Relaxed surfaces of Hf18N36Zn17 (P3m1)

Miller indices refer to the conventional cell with roughly a = 9.8 Å, c = 10.5 Å. A slab's termination, or an adsorbate's site, needn't be the most stable one. Unless it was free, the lattice is the bulk crystal's, which may come from another functional.

A (01-11) slab (36 Hf, 72 N and 34 Zn atoms), relaxed in r2SCAN with the first 48 atoms held:
142
Lattice="9.7357 0 0 -4.8678 13.5099 0 0 0 27.2605" pbc="T T F"
Hf 0 4.741 11.945
Hf 3.277 4.783 11.935
Hf 6.459 4.783 11.935
Zn 0 1.709 11.968
Zn 3.236 1.731 11.976
Zn 6.5 1.731 11.976
N 1.615 3.1 12.051
N 4.868 3.091 12.051
N 8.12 3.1 12.051
N 4.868 6.04 12.106
N -1.616 6.098 12.068
N 1.616 6.098 12.068
Zn -3.238 9.316 13.009
Zn 3.238 9.316 13.009
Zn 0 9.371 13.043
Hf -3.239 12.368 13.043
Hf 0 12.419 13.02
Hf 3.239 12.368 13.043
N -1.62 10.747 13.141
N 1.62 10.747 13.141
N 0 0.201 13.173
N 3.226 0.224 13.171
N 6.51 0.224 13.171
N 4.868 10.716 13.163
Zn 1.635 3.461 14.142
Zn 8.101 3.461 14.142
Hf -1.624 6.498 14.138
Hf 1.624 6.498 14.138
Hf 4.868 6.503 14.088
Zn 4.868 3.456 14.17
N 0 4.862 14.242
N 3.237 4.854 14.258
N 6.499 4.854 14.258
N 3.236 7.85 14.261
N 6.499 7.85 14.261
N 0 7.852 14.256
Hf 0 0.618 15.247
N 0 12.492 15.223
Hf 3.275 0.553 15.312
Hf 6.461 0.553 15.312
N 1.624 1.956 15.339
N 8.112 1.956 15.339
Zn -1.567 11.123 15.271
Zn 1.567 11.123 15.271
Zn 4.868 11.101 15.257
N 4.868 1.944 15.377
N -3.243 12.473 15.363
N 3.243 12.473 15.363
Hf 0 1.189 7.742
Hf 3.242 1.194 7.73
Hf 6.493 1.194 7.73
N 1.62 2.462 7.698
N 4.868 2.461 7.694
N 8.116 2.462 7.698
N -3.246 13.065 7.738
N 0 13.074 7.715
N 3.246 13.065 7.738
Zn -1.619 11.871 7.861
Zn 1.619 11.871 7.861
Zn 4.868 11.87 7.912
N 4.868 7.286 8.595
N -1.622 10.148 8.701
N 1.622 10.148 8.701
N -1.629 7.246 8.836
N 1.629 7.246 8.836
N 4.868 10.158 8.769
Zn 0 6.034 8.928
Zn 3.35 6.04 8.898
Zn 6.385 6.04 8.898
Hf 0 8.788 8.864
Hf 3.278 8.759 8.89
Hf 6.458 8.759 8.89
Hf 1.629 3.067 9.656
Hf 4.868 3.062 9.65
Hf 8.107 3.067 9.656
Zn 1.621 0.008 9.838
Zn 4.868 0.03 9.816
Zn 8.114 0.008 9.838
N 0 1.366 9.845
N 3.242 1.375 9.836
N 6.493 1.375 9.836
N 0 4.38 9.841
N 3.247 4.389 9.824
N 6.489 4.389 9.824
Hf -1.635 10.687 10.829
Hf 1.635 10.687 10.829
Zn -1.693 7.617 10.944
Zn 1.693 7.617 10.944
N 0 8.997 10.924
N -3.175 9.064 10.92
N 3.175 9.064 10.92
Hf 4.868 10.566 10.906
N 0 11.989 10.919
N -3.266 11.968 10.96
N 3.266 11.968 10.96
Zn 3.305 5.234 16.35
Zn 6.431 5.234 16.35
Hf 0 8.236 16.288
Hf 3.281 8.194 16.316
Hf 6.454 8.194 16.316
Zn 0 5.276 16.363
N 4.868 6.668 16.395
N -1.612 6.673 16.467
N 1.612 6.673 16.467
N -1.607 9.619 16.542
N 1.607 9.619 16.542
N 4.868 9.614 16.461
Hf 4.868 2.285 17.444
Hf 1.638 2.449 17.36
Hf 8.097 2.449 17.36
N 0 0.76 17.542
N 3.163 0.836 17.54
N 6.573 0.836 17.54
N 0 3.802 17.572
N 3.272 3.767 17.575
N 6.464 3.767 17.575
Zn -3.209 12.909 17.561
Zn 3.209 12.909 17.561
Hf 4.868 10.143 18.439
Hf -1.907 9.888 18.557
Hf 1.907 9.888 18.557
Zn -1.911 6.883 18.656
Zn 1.911 6.883 18.656
N 3.298 8.414 18.651
N 6.438 8.414 18.651
N -3.227 11.344 18.682
N 3.227 11.344 18.682
N 0 8.502 18.79
Zn 4.868 7.131 19.042
Zn 0 1.338 19.517
Zn 3.212 1.317 19.535
Zn 6.523 1.317 19.535
N 0 9.542 19.547
Hf 0 4.206 19.593
Hf 3.255 4.179 19.608
Hf 6.481 4.179 19.608
N 4.868 2.427 19.734
N 1.613 2.478 19.719
N 8.123 2.478 19.719
N -1.637 5.407 19.75
N 1.637 5.407 19.75
N 4.868 5.411 19.783
